Relaxed surfaces of TiLi2N2 (Ibca)

Miller indices refer to the conventional cell with roughly a = 9.6 Å, b = 9.6 Å, c = 9.6 Å. A slab's termination, or an adsorbate's site, needn't be the most stable one. Unless it was free, the lattice is the bulk crystal's, which may come from another functional.

A (011) slab (32 Li, 32 N and 16 Ti atoms), relaxed in r2SCAN with the first 33 atoms held:
80
Lattice="8.245 0 0 -2.5933 7.8265 0 0 0 26.9519" pbc="T T F"
N 2.312 0.688 10.928
N 5.138 4.601 10.928
N -0.025 2.995 11.026
Li 4.882 6.604 11.038
Ti 0.442 1.119 11.079
Li 6.14 2.697 11.164
Li 5.959 0.474 12.339
Li 3.067 1.961 12.306
N 0.195 5.813 12.279
Ti 0.728 3.99 12.503
N 8.061 0.133 12.599
N 2.641 4.046 12.599
Ti 4.555 4.103 12.695
N 5.088 2.28 12.918
Li 2.216 6.132 12.892
Li -0.676 7.619 12.859
Li -0.857 5.396 14.033
Ti 4.841 6.973 14.119
Li 0.401 1.489 14.159
N 5.308 5.098 14.172
N 0.145 3.492 14.27
N 2.971 7.405 14.27
N 2.638 1.072 14.368
Ti 4.566 1.219 14.421
Li 6.408 3.105 14.38
Li 2.267 3.14 14.506
Li 1.999 6.289 15.648
N -2.56 7.803 15.621
Li 4.321 4.011 15.681
Ti 1.931 0.044 15.845
N 5.305 2.123 15.941
N -0.114 6.036 15.941
Ti 0.434 4.202 16.036
Li 4.856 1.462 7.417
Ti 2.149 2.994 7.444
N 2.654 1.314 7.611
N 0.304 3.422 7.673
Ti -0.627 5.018 7.688
Li 0.985 7.467 7.728
N 5.811 4.963 7.822
Li 4.799 6.731 7.759
N 2.903 7.402 7.82
Li 2.287 5.759 8.616
Li 7.492 2.259 8.846
Li 1.5 0.097 8.885
N 2.931 3.886 8.934
Ti 4.863 3.944 9.142
N 0.168 6.013 9.085
N 5.413 2.154 9.265
Ti 5.93 0.284 9.425
Li 3.29 1.854 9.54
N 7.859 0.288 9.585
Li 0.96 3.935 9.573
Li 3.033 4.895 10.782
Li -1.139 4.951 10.79
Ti 0.717 6.883 10.771
N 2.618 6.971 10.864
Li 6.307 0.273 16.181
Li 6.018 5.772 16.215
N 2.317 4.28 16.263
Li 0.111 1.106 17.306
Li 4.213 1.113 17.479
Ti 6.043 3.025 17.463
N -0.3 3.115 17.482
N 2.217 0.789 17.613
N 5.092 4.651 17.638
N 2.749 7.063 17.733
Li 1.821 2.879 17.834
Ti 3.201 5.091 17.802
Li 0.596 6.647 17.831
Li 6.032 5.887 18.936
N 5.579 1.896 18.992
Ti 6.086 0.117 19.157
N 7.964 0.202 19.218
N 2.566 4.193 19.235
Ti 1.654 0.27 19.347
Li -0.634 2.237 19.307
Li 4.257 3.323 19.508
N -0.37 6.469 19.559
Li 0.925 5.034 19.777

A (100) slab (48 Li, 48 N and 24 Ti atoms), relaxed in r2SCAN:
120
Lattice="9.3724 0 0 0 9.5332 0 0 0 29.1807" pbc="T T F"
N 2.047 4.615 7.741
N 2.639 9.382 7.741
N 4.883 2.411 8.002
N 9.175 7.177 8.002
Li 1.045 0.838 8.077
Li 3.641 5.605 8.077
Ti 3.538 1.053 8.628
Li 0.909 3.335 8.637
Ti 5.936 3.694 8.599
Ti 1.149 5.82 8.628
Li 3.777 8.102 8.637
Ti 8.122 8.46 8.599
Li 3.311 3.544 8.78
Li 1.376 8.311 8.78
Li 5.959 1.299 9.236
Li 8.1 6.065 9.236
N 9.243 0.066 9.631
N 4.816 4.832 9.631
N 2.203 2.056 9.697
N 2.483 6.822 9.697
N 4.615 0.02 9.9
N 6.988 2.804 9.863
N 0.071 4.786 9.9
N 7.071 7.571 9.863
Ti 1.064 1.064 10.828
Li 7.824 1.185 10.765
Ti 3.622 5.831 10.828
Li 6.234 5.952 10.765
Li 1.593 3.662 10.851
Ti 8.259 3.749 10.939
Li 3.093 8.429 10.851
Ti 5.8 8.516 10.939
Li 3.719 1.369 11.243
Li 5.593 3.495 11.222
Li 0.967 6.136 11.243
Li 8.465 8.262 11.222
N 9.346 2.369 11.701
N 4.713 7.136 11.701
N 2.131 0.092 12.137
N 2.555 4.858 12.137
N 6.885 0.007 12.19
N 7.173 4.774 12.19
N 4.675 2.426 12.678
N 0.011 7.192 12.678
Li 8.472 1.302 13.156
Li 0.829 3.401 13.208
Li 5.586 6.069 13.156
Li 3.857 8.168 13.208
Ti 5.812 1.044 13.414
Ti 3.554 3.807 13.41
Ti 8.246 5.81 13.414
Ti 1.132 8.574 13.41
Li 3.153 1.218 13.629
Li 6.208 3.611 13.648
Li 1.533 5.985 13.629
Li 7.851 8.377 13.648
N 0.001 0.028 14.6
N 4.685 0.028 14.581
N 7.029 1.939 14.59
N 2.343 2.897 14.59
N 0.001 4.795 14.581
N 4.685 4.795 14.6
N 7.029 6.706 14.59
N 2.343 7.664 14.59
Li 7.851 3.611 15.533
Li 6.208 8.377 15.533
Li 1.533 1.218 15.551
Li 3.153 5.985 15.551
Ti 8.246 1.044 15.767
Ti 1.132 3.807 15.77
Ti 5.812 5.81 15.767
Ti 3.554 8.574 15.77
Li 5.586 1.302 16.025
Li 3.857 3.401 15.973
Li 8.472 6.069 16.025
Li 0.829 8.168 15.973
N 0.011 2.426 16.503
N 4.675 7.192 16.503
N 7.173 0.007 16.991
N 2.555 0.092 17.044
N 6.885 4.774 16.991
N 2.131 4.858 17.044
N 4.713 2.369 17.48
N 9.346 7.136 17.48
Li 0.967 1.369 17.938
Li 3.719 6.136 17.938
Li 8.465 3.495 17.959
Li 5.593 8.262 17.959
Ti 5.8 3.749 18.242
Ti 8.259 8.516 18.242
Li 3.093 3.662 18.33
Li 1.593 8.429 18.33
Ti 3.622 1.064 18.353
Li 6.234 1.185 18.416
Ti 1.064 5.831 18.353
Li 7.824 5.952 18.416
N 0.071 0.02 19.281
N 7.071 2.804 19.318
N 4.615 4.786 19.281
N 6.988 7.571 19.318
N 4.816 0.066 19.55
N 2.483 2.056 19.484
N 9.243 4.832 19.55
N 2.203 6.822 19.484
Li 8.1 1.299 19.945
Li 5.959 6.065 19.945
Li 1.376 3.544 20.401
Li 3.311 8.311 20.401
Li 3.777 3.335 20.543
Li 0.909 8.102 20.543
Ti 1.149 1.053 20.553
Ti 8.122 3.694 20.582
Ti 3.538 5.82 20.553
Ti 5.936 8.46 20.582
Li 3.641 0.838 21.104
Li 1.045 5.605 21.104
N 9.175 2.411 21.178
N 4.883 7.177 21.178
N 2.639 4.615 21.44
N 2.047 9.382 21.44

A (101) slab (32 Li, 32 N and 16 Ti atoms), relaxed in r2SCAN with the first 34 atoms held:
80
Lattice="8.245 0 0 2.918 7.7114 0 0 0 27.2479" pbc="T T F"
N 5.492 1.113 11.066
N 2.829 4.969 11.066
Ti 6.2 2.906 11.22
Li 4.909 5.238 11.255
Li 7.982 6.594 11.324
N 8.098 2.746 11.39
N 2.567 1.773 12.409
Li 5.09 7.365 12.596
Li 3.538 3.524 12.689
Ti 2.362 5.951 12.665
N 0.07 0.048 12.762
N 5.652 3.904 12.762
Li 7.765 4.284 12.834
Li 6.214 0.444 12.927
Ti 8.941 1.858 12.858
N 8.736 6.035 13.115
N 3.206 5.062 14.133
Li 3.321 1.214 14.2
Li 6.395 2.571 14.268
Ti 5.103 4.902 14.304
N 8.474 2.839 14.458
N 5.811 6.695 14.458
Li 9.462 4.689 14.647
Ti 7.738 6.722 14.611
Li 3.573 7.084 14.715
N 5.342 0.842 14.782
N 5.393 3.725 15.8
Li 3.27 4.106 15.988
Ti 0.982 2.055 16.057
Li 7.374 4.014 16.081
N 2.896 2.001 16.153
N 8.478 5.856 16.153
Li 9.581 7.698 16.226
Ti 4.81 1.946 16.25
Li 4.361 0.053 7.182
N 5.98 1.147 7.426
Li 4.208 5.665 7.437
Li 8.781 4.77 7.531
Ti 7.71 0.959 7.555
N 8.532 2.722 7.753
N 5.8 6.657 7.762
Ti 2.156 2.742 7.891
Li 6.122 3.003 8.012
N 2.636 4.539 7.974
N 10.911 7.532 9.032
Li 1.807 0.065 9.161
Li 5.868 0.217 9.224
Ti 6.512 5.865 9.249
N 8.469 5.772 9.312
N 2.783 2.023 9.431
Ti 10.359 5.748 9.423
Li 8.048 3.687 9.587
Li 3.905 3.764 9.559
N 5.891 4.048 9.701
Li 7.766 0.718 10.808
N 5.981 6.968 10.76
Ti 3.564 1.071 10.927
Li 1.827 3.146 10.908
Li 5.462 7.59 16.316
N 0.423 0.283 16.512
N 8.693 3.154 17.552
Li 5.12 4.592 17.576
Ti 9.21 4.98 17.698
N 5.573 1.221 17.844
Li 7.566 7.096 17.759
N 2.859 5.019 17.912
Li 2.537 2.793 18.041
Li 7.639 1.344 18.073
Ti 3.65 6.825 18.052
N 5.608 6.552 18.153
N 8.179 5.646 19.242
Li 7.724 3.587 19.268
N 0.123 0.056 19.477
Ti 5.109 2.094 19.455
N 5.733 3.95 19.527
Ti 6.34 5.716 19.583
N 3.386 2.209 19.724
Li 3.606 4.201 19.676
Li 1.793 1.055 19.834
Li 9.738 6.723 19.863

A (110) slab (32 Li, 32 N and 16 Ti atoms), relaxed in r2SCAN with the first 35 atoms held:
80
Lattice="8.245 0 0 -2.7336 7.7786 0 0 0 27.2436" pbc="T T F"
N 3.077 3.661 11.039
Ti 6.483 0.004 11.138
N 5.744 1.772 11.138
Ti 5.005 3.541 11.139
N 0.255 5.661 11.138
N -2.568 7.661 11.237
Li 0.84 3.627 11.505
Li -1.847 5.711 11.564
N 2.751 6.813 12.469
Li 2.706 2.484 12.745
N 2.771 0.399 12.819
Li 6.847 2.611 12.78
N 5.526 4.288 12.819
Ti 0.88 6.463 12.763
Ti 0.873 0.626 12.875
Li 4.76 1.03 12.893
Li 3.506 4.978 12.858
N 0.584 2.507 13.169
Li -1.666 5.582 14.075
Li 3.723 7.426 14.134
N 0.414 5.549 14.402
Ti 4.994 3.548 14.5
N 3.08 3.659 14.5
Ti 1.167 3.77 14.501
N -2.409 7.549 14.5
N 5.747 1.77 14.599
Li -0.418 1.736 14.926
Li -0.296 7.671 14.867
N 5.577 4.811 15.832
Li 2.655 2.341 16.142
Li 1.401 6.289 16.108
Ti 5.288 6.692 16.125
N 0.634 3.03 16.181
Li -0.686 4.708 16.221
N 3.39 6.919 16.181
Li 4.414 2.847 7.325
Li 0.875 3.965 7.42
N 5.784 1.528 7.738
Ti -0.625 7.644 7.798
Ti 3.892 7.777 7.774
N 2.866 3.959 7.922
N -2.459 7.75 7.893
N 0.086 5.909 7.981
Li 2.001 5.771 8.308
Li 4.153 4.935 8.967
N 2.638 1.011 9.122
Li 6.631 2.59 9.199
Li 4.656 0.899 9.343
Ti 2.341 2.949 9.356
N 0.418 3.202 9.405
N 3.344 6.913 9.412
Ti -0.428 4.891 9.526
Li 5.5 6.593 9.533
Li 0.516 1.164 9.554
N 5.925 4.602 9.825
Li 2.331 5.598 10.755
Li -0.309 7.705 10.776
Ti 5.277 0.851 16.222
Li 3.446 4.849 16.25
N 3.442 0.517 16.497
Li -0.201 1.57 17.468
Li 5.282 3.686 17.472
N -2.299 7.427 17.763
N 5.932 1.68 17.896
Ti 1.159 3.79 17.863
N 0.434 5.508 17.878
Ti -0.33 7.333 17.882
N 3.087 3.648 17.979
Li 3.803 7.382 18.2
Li 3.821 1.673 18.345
N 0.075 2.82 19.213
N 2.918 0.305 19.422
Ti 6.516 2.464 19.447
Li -0.64 4.778 19.404
Li 5.508 6.261 19.352
N 5.702 4.143 19.504
Li 1.636 6.704 19.546
Ti 3.772 4.402 19.594
Li 1.286 1.265 19.654
N 3.542 6.12 19.696

A (121) slab (48 Li, 48 N and 24 Ti atoms), relaxed in r2SCAN with the first 47 atoms held:
120
Lattice="8.245 0 0 0.1403 13.5668 0 0 0 27.0209" pbc="T T F"
Li 0.401 8.65 11.501
N 2.789 4.675 11.591
Li 4.321 11.593 11.583
Ti 0.434 11.935 11.798
N 2.568 1.606 11.888
N 2.638 8.389 11.888
Ti 4.566 8.543 11.862
Li 4.81 5.254 11.967
N 2.332 12.104 11.96
Li 0.489 1.414 12.156
N 5.564 7.041 12.539
Ti 7.435 6.591 12.62
Ti 3.321 3.199 12.684
N 5.235 3.295 12.739
N 5.305 10.079 12.739
Ti 7.148 3.392 12.795
Ti 3.035 -0.001 12.859
N 5.046 13.116 12.94
Li 1.736 5.177 13.323
Li 5.66 1.336 13.512
N 8.278 8.053 13.519
N 7.901 4.985 13.59
Ti 6.044 11.614 13.616
N 7.972 11.768 13.59
Ti 1.931 8.222 13.68
N 7.681 1.916 13.887
Li 6.289 8.564 13.895
Li 1.964 11.508 13.977
Li 0.308 0.058 14.273
Li 4.593 6.748 14.288
N 2.738 3.636 14.466
Li 8.342 9.901 14.488
Li 4.202 9.993 14.581
N 2.479 6.673 14.667
N 2.549 13.457 14.667
Li 0.756 3.353 14.753
Li 4.861 3.446 14.846
N 2.22 9.711 14.868
Li 0.366 6.598 15.046
Li 4.651 13.288 15.061
Li 2.994 1.839 15.357
Li 6.914 4.782 15.439
N 5.522 11.431 15.447
N 5.232 1.578 15.744
Ti 7.159 1.732 15.718
Ti 3.027 5.124 15.654
N 5.302 8.361 15.744
Li 8.368 13.332 7.31
N 0.359 11.585 7.876
Ti 2.003 1.85 8.006
N 0.205 1.483 8.167
Li 2.288 12.105 8.176
N 0.193 8.36 8.31
N 3.016 0.302 8.605
Ti 0.85 10.104 8.761
Ti 4.952 13.456 8.78
N 2.573 3.177 9.02
Ti 0.608 6.735 8.969
N 2.853 10.243 8.958
Ti 4.645 10.24 8.951
N 2.38 6.45 9.241
Li 3.082 8.197 9.546
Li 7.526 12.022 9.453
N 5.552 1.223 9.735
Ti 3.386 4.853 9.734
Li 7.136 8.542 9.716
N 5.347 11.841 9.712
Ti 7.488 1.473 9.813
N 5.191 4.933 9.947
N 5.166 8.823 10.032
Li 3.592 1.805 10.1
Li 7.138 4.745 10.217
Li 5.755 6.735 10.247
Li 1.838 0.045 10.409
N 8.351 10.432 10.602
Li 5.563 3.115 10.665
Li 1.448 3.301 10.719
N 7.979 6.699 10.711
N 8.139 13.513 10.851
N 7.718 2.957 11
Li 2.281 10.243 11.039
Li 6.375 10.358 11.013
Li 1.992 6.524 11.21
Li 6.077 13.434 11.241
N 4.935 5.221 15.766
Li 7.515 11.989 15.856
Li 3.22 8.191 16.029
N 8.157 0.266 16.474
Ti 6.011 9.902 16.549
Ti 1.928 13.358 16.488
N 7.805 3.323 16.623
N 7.916 9.978 16.622
Ti 1.615 10.123 16.673
N 7.644 6.268 16.766
Ti 5.694 6.703 16.787
Li 5.703 3.744 17.071
Li 4.481 11.911 17.178
Li 0.339 7.976 17.255
N 2.588 1.248 17.406
N 2.068 4.994 17.386
Li 0.756 1.924 17.468
Ti 0.247 4.857 17.522
Ti 4.557 1.429 17.617
N 2.398 11.792 17.551
N 2.178 8.736 17.681
Li 2.889 3.288 18.052
Li 2.918 6.87 18.172
Li 7.18 13.435 18.17
N 4.943 6.668 18.423
Li 3.368 10.123 18.432
N 5.399 10.274 18.411
N 4.74 2.985 18.472
Li 7.508 10.226 18.581
N 5.172 13.303 18.557
Li 3.214 13.267 18.715
Li 1.007 11.924 18.875
Li 4.745 4.858 19.045
Li 5.116 8.42 18.983
Ti 5.782 11.831 19.515
N 7.521 11.946 19.472

A (211) slab (48 Li, 48 N and 24 Ti atoms), relaxed in r2SCAN with the first 46 atoms held:
120
Lattice="8.245 0 0 0.1844 13.3675 0 0 0 26.5539" pbc="T T F"
Ti 6.483 5.077 11.231
Ti 2.362 1.735 11.297
Li 6.847 8.156 11.339
N 0.414 11.511 11.263
N 0.165 5.022 11.378
Li 2.706 8.03 11.373
N 0.491 1.579 11.728
N 0.584 8.263 11.728
Li 5.09 2.988 11.955
N 3.206 0.224 12.112
Ti 5.103 0 12.177
Li 4.76 6.847 12.232
Ti 1.167 10.024 12.243
N 2.988 3.244 12.299
N 3.08 9.928 12.299
Ti 0.873 6.489 12.42
Ti 4.994 9.832 12.354
Li 1.401 13.009 12.365
N 2.771 6.265 12.486
Li 0.887 3.501 12.642
N 5.485 4.91 12.87
N 5.577 11.593 12.87
N 5.811 1.466 13.22
Li 3.454 11.826 13.224
Ti 3.614 4.754 13.3
N 5.747 8.345 13.334
Li 7.559 11.7 13.258
Ti 7.738 1.412 13.366
Li 3.573 1.671 13.639
Li 7.827 8.48 13.634
Li 6.456 6.276 14
Li 6.239 3.519 14.129
N 0.634 10.23 14.068
N 0.325 6.567 14.255
N 0.417 13.251 14.255
N 8.26 2.904 14.442
Li 2.655 9.615 14.381
Li 2.438 6.857 14.51
Li 1.068 4.653 14.876
Li 5.321 11.463 14.871
Ti 1.156 11.722 15.144
N 3.147 4.789 15.176
Ti 5.28 8.379 15.21
Li 5.44 1.307 15.286
Li 1.336 1.434 15.253
N 3.083 11.667 15.291
Ti 8.003 8.465 7.367
Li 6.281 6.318 7.52
N 5.338 4.721 7.563
Li 8.04 1.529 7.81
N 6.013 1.569 7.922
N 0.752 6.976 7.916
N 6.252 8.295 7.873
Li 2.463 9.838 8.144
Ti 2.553 6.613 8.196
N 0.262 3.395 8.314
Ti 6.398 3.476 8.272
Ti 2.08 3.335 8.443
N 0.372 9.828 8.398
Li 1.923 0.17 8.499
Ti 6.44 13.279 8.527
N 8.302 13.111 8.627
Li 6.715 9.933 8.937
N 2.541 5.028 9.128
N 2.656 11.639 9.054
Li 0.447 5.312 9.206
N 3.144 8.085 9.191
N 2.711 1.836 9.398
Li 4.606 5.002 9.37
Ti 5.091 8.077 9.436
Ti 0.88 11.494 9.36
Li 4.807 1.869 9.574
Li 0.977 8.311 9.683
Li 3.744 12.871 10.113
N 5.971 3.601 10.169
Li 3.534 10.309 10.236
N 5.831 13.263 10.319
Li 7.986 2.992 10.426
N 5.711 6.645 10.428
N 5.55 9.614 10.519
Li 7.774 0.204 10.633
Li 2.308 4.793 11.033
Li 6.591 11.386 10.985
N 3.337 1.545 15.632
N 3.433 8.209 15.645
Li 7.989 9.649 15.835
N 6.136 6.898 16.013
Li 7.484 0.18 16.105
Ti 8.048 6.649 16.079
N 5.792 3.2 16.171
Ti 3.908 3.269 16.178
Ti 7.75 3.081 16.284
Li 4.129 6.295 16.283
N 5.924 9.915 16.281
N 5.74 12.86 16.312
Ti 3.773 13.15 16.391
Li 3.787 10.116 16.598
N 0.084 4.915 16.838
Li 6.154 5.109 16.921
N 8.357 11.57 16.852
N 0.18 1.609 17.104
N 0.434 8.17 17.074
Li 2.032 4.974 17.244
Ti 6.511 11.462 17.154
Ti 2.382 8.033 17.298
Li 6.679 8.328 17.423
Li 2.005 1.937 17.543
Li 1.075 13.235 17.827
Li 0.951 10.002 17.897
N 3.488 3.359 18.101
N 3.08 13.228 18.1
Li 5.667 3.136 18.166
N 3.183 6.483 18.238
N 2.85 9.499 18.305
Li 7.692 5.139 18.695
Li 3.036 11.4 18.708
Li 3.734 1.412 18.803
Ti 4.033 4.961 19.013
N 5.79 4.953 18.956
Li 3.754 8.097 19.305
